Relaxed surfaces of BeMg9 (Pmmn)

Miller indices refer to the conventional cell with roughly a = 15.5 Å, b = 5.0 Å, c = 5.4 Å. A slab's termination, or an adsorbate's site, needn't be the most stable one. Unless it was free, the lattice is the bulk crystal's, which may come from another functional.

A (010) slab (6 Be and 54 Mg atoms), relaxed in r2SCAN:
60
Lattice="5.4265 0 0 0 15.436 0 0 0 26.8136" pbc="T T F"
Mg 2.235 0.71 7.008
Mg 2.235 7.008 7.008
Mg 4.903 2.322 7.125
Mg 2.083 3.859 7.138
Mg 4.903 5.396 7.125
Mg 4.989 8.693 7.084
Mg 2.281 10.125 7.111
Mg 2.281 13.029 7.111
Mg 4.989 14.461 7.084
Be 5.121 11.577 7.544
Mg 0.441 0.887 9.632
Mg 3.107 2.389 9.635
Mg 3.107 5.329 9.635
Mg 0.441 6.831 9.632
Mg 3.182 8.436 9.621
Mg 3.182 14.718 9.621
Be 0.353 3.859 9.746
Mg 0.545 10.08 9.704
Mg 3.398 11.577 9.69
Mg 0.545 13.074 9.704
Mg 2.25 0.724 12.146
Mg 4.89 2.367 12.146
Mg 2.025 3.859 12.146
Mg 4.89 5.351 12.146
Mg 2.25 6.994 12.146
Mg 4.994 8.611 12.163
Mg 2.332 10.111 12.172
Be 5.097 11.577 12.222
Mg 2.332 13.043 12.172
Mg 4.994 14.543 12.163
Mg 3.095 2.393 14.641
Be 0.329 3.859 14.592
Mg 3.095 5.325 14.641
Mg 0.433 0.893 14.65
Mg 0.433 6.825 14.65
Mg 3.177 8.442 14.667
Mg 0.537 10.086 14.667
Mg 3.402 11.577 14.668
Mg 0.537 13.069 14.667
Mg 3.177 14.712 14.667
Mg 4.882 2.362 17.11
Mg 2.028 3.859 17.124
Mg 4.882 5.356 17.11
Be 5.074 11.577 17.068
Mg 2.245 0.718 17.193
Mg 2.245 7 17.193
Mg 4.986 8.605 17.181
Mg 2.319 10.107 17.178
Mg 2.319 13.047 17.178
Mg 4.986 14.549 17.181
Be 0.305 3.859 19.27
Mg 0.437 0.975 19.729
Mg 3.145 2.407 19.703
Mg 3.145 5.311 19.703
Mg 0.437 6.743 19.729
Mg 0.524 10.04 19.688
Mg 3.344 11.577 19.675
Mg 0.524 13.114 19.688
Mg 3.191 8.428 19.806
Mg 3.191 14.726 19.806

A (110) slab (6 Be and 54 Mg atoms), relaxed in r2SCAN with the first 24 atoms held:
60
Lattice="5.4265 0 0 0 16.2248 0 0 0 28.1226" pbc="T T F"
Mg 0.557 7.667 11.454
Mg 4.869 15.779 11.454
Mg 2.01 0.978 11.914
Mg 3.417 9.09 11.914
Mg 4.869 2.401 12.375
Mg 0.557 10.513 12.375
Mg 2.246 3.959 12.88
Mg 3.181 12.071 12.88
Mg 5.003 5.503 13.38
Mg 0.424 13.616 13.38
Mg 2.335 6.927 13.84
Mg 3.091 15.039 13.84
Be 0.312 0.208 14.292
Be 5.114 8.32 14.292
Mg 3.091 1.602 14.743
Mg 2.335 9.714 14.743
Mg 0.424 3.025 15.204
Mg 5.003 11.138 15.204
Mg 3.181 4.57 15.704
Mg 2.246 12.682 15.704
Mg 0.557 6.128 16.208
Mg 4.869 14.24 16.208
Mg 3.417 7.551 16.669
Mg 2.01 15.663 16.669
Mg 1.365 3.309 7.734
Mg 4.062 11.422 7.734
Mg 4.239 1.556 7.776
Mg 1.188 9.668 7.776
Mg 4.076 4.92 7.858
Mg 1.35 13.032 7.858
Mg 1.292 6.56 8.22
Mg 4.134 14.673 8.22
Mg 1.531 0.119 8.622
Mg 3.895 8.231 8.622
Be 0.368 1.998 9.986
Be 5.058 10.111 9.986
Mg 3.107 3.002 10.09
Mg 2.32 11.115 10.09
Mg 0.419 4.607 10.457
Mg 5.007 12.72 10.457
Mg 3.173 6.091 10.796
Mg 2.254 14.203 10.796
Mg 4.846 0.858 17.158
Mg 0.581 8.971 17.158
Mg 2.226 2.425 17.691
Mg 3.201 10.537 17.691
Mg 4.998 3.913 18.056
Mg 0.429 12.025 18.056
Mg 2.455 5.404 18.693
Mg 2.971 13.516 18.693
Be 5.173 6.855 18.792
Be 0.254 14.968 18.792
Mg 3.074 0.052 19.636
Mg 2.353 8.164 19.636
Mg 0.357 1.511 20.061
Mg 5.069 9.623 20.061
Mg 3.057 3.053 20.593
Mg 2.37 11.165 20.593
Mg 0.222 4.9 20.707
Mg 5.205 13.013 20.707

A (001) slab (4 Be and 36 Mg atoms), relaxed in r2SCAN with the first 20 atoms held:
40
Lattice="4.9974 0 0 0 15.436 0 0 0 23.7208" pbc="T T F"
Mg 3.748 11.577 9.727
Mg 3.748 8.444 9.963
Mg 3.748 14.711 9.963
Mg 3.748 2.394 10.052
Mg 3.748 5.324 10.052
Mg 1.249 10.112 10.809
Mg 1.249 13.042 10.809
Mg 1.249 0.726 10.898
Mg 1.249 6.992 10.898
Mg 1.249 3.859 11.134
Mg 3.748 10.081 12.587
Mg 3.748 13.073 12.587
Mg 3.748 0.898 12.72
Mg 3.748 6.82 12.72
Be 3.748 3.859 12.832
Be 1.249 11.577 13.456
Mg 1.249 8.616 13.568
Mg 1.249 14.538 13.568
Mg 1.249 2.363 13.701
Mg 1.249 5.355 13.701
Mg 3.748 10.058 7.211
Mg 3.748 13.096 7.211
Mg 3.748 0.936 7.275
Mg 3.748 6.782 7.275
Be 3.748 3.859 7.842
Mg 1.249 2.411 8.143
Mg 1.249 5.307 8.143
Mg 1.249 8.568 8.051
Mg 1.249 14.586 8.051
Be 1.249 11.577 8.264
Mg 3.748 11.577 15.222
Mg 3.748 2.363 15.498
Mg 3.748 5.355 15.498
Mg 3.748 8.46 15.455
Mg 3.748 14.695 15.455
Mg 1.249 10.096 16.175
Mg 1.249 13.058 16.175
Mg 1.249 0.735 16.34
Mg 1.249 6.983 16.34
Mg 1.249 3.859 16.509

A (511) slab (10 Be and 90 Mg atoms), relaxed in r2SCAN:
100
Lattice="7.3771 0 0 2.1727 24.0022 0 0 0 24.3896" pbc="T T F"
Mg 5.757 9.116 7.029
Mg 5.402 18.367 7.028
Mg 3.391 21.219 7.025
Mg 2.131 13.233 7.116
Mg 7.398 15.77 7.109
Mg 2.466 4.099 7.203
Mg 8.37 23.33 7.177
Mg 4.373 1.685 7.253
Mg 6.094 12.749 7.368
Mg 4.307 15.562 7.436
Mg 1.494 0.931 7.464
Mg 6.866 3.584 7.537
Mg 4.899 5.99 7.472
Mg 7.806 6.798 7.454
Mg 7.601 20.509 7.5
Mg 1.032 10.466 7.736
Mg 2.403 18.282 7.66
Mg 3.022 8.36 7.769
Be 3.805 11.016 7.77
Be 5.688 22.82 8.027
Mg 1.977 15.573 9.436
Mg 7.313 18.102 9.448
Mg 5.09 20.445 9.409
Mg 3.945 13.112 9.544
Mg 6.515 1.248 9.604
Mg 5.916 10.662 9.602
Mg 3.239 22.787 9.584
Mg 4.546 3.734 9.715
Mg 2.568 6.048 9.681
Be 8.018 8.279 9.858
Mg 8.217 12.745 9.942
Mg 3.485 0.71 10.009
Mg 1.535 3.093 9.959
Mg 6.266 15.225 9.995
Mg 4.278 17.587 9.976
Mg 7.616 22.24 9.967
Mg 6.978 5.516 10.112
Mg 5.106 7.783 10.068
Mg 2.888 10.201 10.129
Be 2.203 19.955 10.086
Mg 1.722 17.661 11.837
Mg 7.888 10.264 11.928
Mg 5.886 12.765 11.92
Mg 3.869 15.271 11.934
Mg 7.187 19.906 11.887
Mg 2.58 7.86 12.037
Mg 5.265 22.375 11.995
Mg 1.147 0.853 12.082
Mg 6.569 3.211 12.103
Be 4.595 5.525 12.055
Be 6.167 17.144 12.334
Mg 4.194 19.458 12.287
Mg 2.238 21.816 12.308
Mg 5.497 0.294 12.394
Mg 8.183 14.809 12.353
Mg 3.575 2.764 12.503
Mg 6.894 7.398 12.456
Mg 4.876 9.904 12.47
Mg 2.874 12.405 12.462
Mg 1.663 5.008 12.553
Be 1.182 2.714 14.303
Mg 7.875 12.468 14.26
Mg 5.657 14.886 14.321
Mg 3.784 17.153 14.277
Mg 3.146 0.429 14.423
Mg 6.485 5.082 14.414
Mg 4.497 7.444 14.394
Mg 2.545 9.924 14.447
Mg 1.85 19.576 14.431
Mg 7.278 21.959 14.38
Be 2.744 14.39 14.532
Mg 8.194 16.621 14.709
Mg 6.217 18.936 14.674
Mg 6.817 9.557 14.846
Mg 4.847 12.008 14.788
Mg 4.247 21.421 14.786
Mg 2.319 23.884 14.805
Mg 3.45 4.567 14.942
Mg 5.672 2.224 14.98
Mg 1.409 7.096 14.953
Be 7.247 23.851 16.363
Be 6.957 11.653 16.619
Mg 7.741 14.309 16.62
Mg 0.983 4.387 16.73
Mg 2.353 12.203 16.653
Mg 3.161 2.16 16.889
Mg 2.956 15.871 16.936
Mg 5.864 16.679 16.917
Mg 3.896 19.085 16.852
Mg 9.269 21.738 16.925
Mg 6.455 7.107 16.954
Mg 4.668 9.92 17.022
Mg 6.39 20.985 17.136
Mg 8.297 18.57 17.186
Mg 4.566 23.341 17.213
Mg 3.364 6.9 17.28
Mg 1.255 9.436 17.274
Mg 7.371 1.45 17.365
Mg 5.361 4.302 17.361
Mg 5.005 13.553 17.361

A (010) slab (4 Be and 36 Mg atoms), relaxed in RPBE:
40
Lattice="5.5155 0 0 0 15.6699 0 0 0 21.932" pbc="T T F"
Mg 2.253 0.718 6.979
Mg 2.253 7.117 6.979
Mg 4.967 2.349 7.098
Mg 2.113 3.917 7.111
Mg 4.967 5.486 7.098
Mg 5.043 8.843 7.07
Mg 2.279 10.276 7.079
Mg 2.279 13.229 7.079
Mg 5.043 14.662 7.07
Be 5.257 11.752 7.546
Mg 0.443 0.906 9.662
Mg 3.139 2.433 9.662
Be 0.379 3.917 9.714
Mg 3.139 5.402 9.662
Mg 0.443 6.929 9.662
Mg 3.227 8.562 9.661
Mg 0.547 10.231 9.747
Mg 3.44 11.752 9.687
Mg 0.547 13.274 9.747
Mg 3.227 14.943 9.661
Mg 4.969 2.396 12.185
Mg 2.076 3.917 12.245
Mg 4.969 5.439 12.185
Be 5.137 11.752 12.218
Mg 2.288 0.727 12.271
Mg 2.288 7.108 12.271
Mg 5.072 8.741 12.27
Mg 2.377 10.268 12.269
Mg 2.377 13.237 12.269
Mg 5.072 14.764 12.27
Be 0.258 3.917 14.386
Mg 0.549 10.184 14.834
Mg 3.402 11.752 14.821
Mg 0.549 13.321 14.834
Mg 0.472 1.008 14.862
Mg 3.236 2.441 14.853
Mg 3.236 5.394 14.853
Mg 0.472 6.827 14.862
Mg 3.262 8.553 14.953
Mg 3.262 14.952 14.953

A (010) slab with H added as an adsorbate (4 Be, 1 H and 36 Mg atoms), relaxed in RPBE with the first 20 atoms held:
41
Lattice="5.5155 0 0 0 15.6699 0 0 0 21.932" pbc="T T F"
Mg 2.253 0.718 5.729
Mg 2.253 7.117 5.729
Mg 4.967 2.349 5.848
Mg 4.967 5.486 5.848
Mg 5.043 8.843 5.82
Mg 2.279 10.276 5.829
Mg 2.279 13.229 5.829
Mg 5.043 14.662 5.82
Mg 2.113 3.917 5.861
Be 5.257 11.752 6.296
Mg 0.443 0.906 8.412
Mg 3.139 2.433 8.412
Mg 3.139 5.402 8.412
Mg 0.443 6.929 8.412
Mg 3.227 8.562 8.411
Mg 3.44 11.752 8.437
Mg 3.227 14.943 8.411
Be 0.379 3.917 8.464
Mg 0.547 10.231 8.497
Mg 0.547 13.274 8.497
Mg 5.017 5.427 10.879
Mg 2.248 0.698 11.048
Mg 4.941 2.392 11.038
Mg 2.095 3.896 10.996
Mg 2.329 7.074 11.028
Mg 5.097 8.716 11.035
Be 5.16 11.713 11.026
Mg 2.389 10.223 11.055
Mg 2.343 13.211 11.058
Mg 5.035 14.737 11.054
Be 0.41 3.916 13.226
Mg 3.329 5.335 13.537
Mg 3.041 2.367 13.619
Mg 0.557 6.857 13.591
Mg 0.56 10.159 13.625
Mg 3.384 11.709 13.631
Mg 0.502 13.286 13.624
Mg 0.349 0.919 13.677
Mg 3.302 8.507 13.738
Mg 3.192 14.901 13.743
H 5.443 4.912 14.21

A (010) slab with H added as an adsorbate (4 Be, 1 H and 36 Mg atoms), relaxed in RPBE with the first 20 atoms held:
41
Lattice="5.5155 0 0 0 15.6699 0 0 0 21.932" pbc="T T F"
Mg 2.253 0.718 5.729
Mg 2.253 7.117 5.729
Mg 4.967 2.349 5.848
Mg 4.967 5.486 5.848
Mg 5.043 8.843 5.82
Mg 2.279 10.276 5.829
Mg 2.279 13.229 5.829
Mg 5.043 14.662 5.82
Mg 2.113 3.917 5.861
Be 5.257 11.752 6.296
Mg 0.443 0.906 8.412
Mg 3.139 2.433 8.412
Mg 3.139 5.402 8.412
Mg 0.443 6.929 8.412
Mg 3.227 8.562 8.411
Mg 3.44 11.752 8.437
Mg 3.227 14.943 8.411
Be 0.379 3.917 8.464
Mg 0.547 10.231 8.497
Mg 0.547 13.274 8.497
Mg 2.076 3.917 10.927
Mg 4.982 2.394 10.986
Mg 4.982 5.441 10.986
Mg 5.049 8.743 11.045
Be 5.139 11.752 11.031
Mg 5.049 14.761 11.045
Mg 2.276 0.739 11.053
Mg 2.276 7.096 11.053
Mg 2.347 10.259 11.055
Mg 2.347 13.245 11.055
Be 0.304 3.917 13.223
Mg 0.426 0.891 13.629
Mg 3.214 2.406 13.586
Mg 3.214 5.429 13.586
Mg 0.426 6.944 13.629
Mg 0.5 10.198 13.623
Mg 3.356 11.752 13.635
Mg 0.5 13.306 13.623
Mg 3.224 8.574 13.753
Mg 3.224 14.931 13.753
H 1.527 3.917 14.096

A (010) slab with H added as an adsorbate (4 Be, 1 H and 36 Mg atoms), relaxed in RPBE with the first 20 atoms held:
41
Lattice="5.5155 0 0 0 15.6699 0 0 0 21.932" pbc="T T F"
Mg 2.253 0.718 5.729
Mg 2.253 7.117 5.729
Mg 4.967 2.349 5.848
Mg 4.967 5.486 5.848
Mg 5.043 8.843 5.82
Mg 2.279 10.276 5.829
Mg 2.279 13.229 5.829
Mg 5.043 14.662 5.82
Mg 2.113 3.917 5.861
Be 5.257 11.752 6.296
Mg 0.443 0.906 8.412
Mg 3.139 2.433 8.412
Mg 3.139 5.402 8.412
Mg 0.443 6.929 8.412
Mg 3.227 8.562 8.411
Mg 3.44 11.752 8.437
Mg 3.227 14.943 8.411
Be 0.379 3.917 8.464
Mg 0.547 10.231 8.497
Mg 0.547 13.274 8.497
Mg 2.281 0.734 11.047
Mg 4.97 2.389 10.973
Mg 2.082 3.917 11.008
Mg 4.97 5.446 10.973
Mg 2.281 7.101 11.047
Mg 2.366 10.257 11.029
Be 5.178 11.752 10.953
Mg 2.366 13.248 11.029
Mg 5.068 8.756 11.069
Mg 5.068 14.749 11.069
Be 0.313 3.917 13.171
Mg 3.483 11.752 13.495
Mg 3.218 2.448 13.627
Mg 3.218 5.387 13.627
Mg 0.615 10.15 13.626
Mg 0.615 13.354 13.626
Mg 0.469 1.017 13.665
Mg 0.469 6.818 13.665
Mg 3.262 8.513 13.72
Mg 3.262 14.991 13.72
H 5.244 11.752 14.442
